Relaxed structures: Cs2SeF4Cl2

In Cs2SeF4Cl2, every Se atom was replaced by S or Te. Each began in the structure of Cs2SeF4Cl2, and the atoms and the lattice relaxed within its symmetry.

Cs2SF4Cl2 (I4/m), relaxed in AM05 (VASP):
{"group": "I4/m", "cell": {"a": 7.253, "c": 9.819}, "sites": [["Cl", "4e", 0, 0, 0.2438], ["Cs", "4d", 0, 0.5, 0.25], ["F", "8h", 0.0216, 0.7488, 0], ["S", "2a", 0, 0, 0]]}

Cs2TeF4Cl2 (I4/mmm), relaxed in PBEsol (our DFT code):
{"group": "I4/mmm", "cell": {"a": 7.436, "c": 9.896}, "sites": [["Cl", "4e", 0, 0, 0.2618], ["Cs", "4d", 0, 0.5, 0.25], ["F", "8i", 0, 0.278, 0], ["Te", "2a", 0, 0, 0]]}

Cs2TeF4Cl2 (I4/mmm), relaxed in AM05 (VASP):
{"group": "I4/mmm", "cell": {"a": 7.605, "c": 9.926}, "sites": [["Cl", "4e", 0, 0, 0.2609], ["Cs", "4d", 0, 0.5, 0.25], ["F", "8i", 0, 0.2721, 0], ["Te", "2a", 0, 0, 0]]}

Cs2TeF4Cl2 (I4/mmm), relaxed in r2SCAN+D4 (our DFT code):
{"group": "I4/mmm", "cell": {"a": 7.434, "c": 9.925}, "sites": [["Cl", "4e", 0, 0, 0.2631], ["Cs", "4d", 0, 0.5, 0.25], ["F", "8i", 0, 0.277, 0], ["Te", "2a", 0, 0, 0]]}

Cs2TeF4Cl2 (I4/mmm), relaxed in optB88-vdW (SIESTA):
{"group": "I4/mmm", "cell": {"a": 7.379, "c": 9.789}, "sites": [["Cl", "4e", 0, 0, 0.2727], ["Cs", "4d", 0, 0.5, 0.25], ["F", "8i", 0, 0.2861, 0], ["Te", "2a", 0, 0, 0]]}

Cs2SF4Cl2 (I4/m), held on the lattice of Cs2SeF4Cl2, relaxed in r2SCAN (our DFT code):
{"group": "I4/m", "cell": {"a": 7.303, "c": 9.765}, "sites": [["Cl", "4e", 0, 0, 0.2473], ["Cs", "4d", 0, 0.5, 0.25], ["F", "8h", 0.0188, 0.7508, 0], ["S", "2a", 0, 0, 0]]}

Cs2SF4Cl2 (I4/m), held on the lattice of Cs2SeF4Cl2, relaxed in PBEsol (our DFT code):
{"group": "I4/m", "cell": {"a": 7.239, "c": 9.765}, "sites": [["Cl", "4e", 0, 0, 0.2449], ["Cs", "4d", 0, 0.5, 0.25], ["F", "8h", 0.0185, 0.7483, 0], ["S", "2a", 0, 0, 0]]}

Cs2SF4Cl2 (I4/m), held on the lattice of Cs2SeF4Cl2, relaxed in AM05 (VASP):
{"group": "I4/m", "cell": {"a": 7.386, "c": 9.814}, "sites": [["Cl", "4e", 0, 0, 0.2435], ["Cs", "4d", 0, 0.5, 0.25], ["F", "8h", 0.0116, 0.7522, 0], ["S", "2a", 0, 0, 0]]}
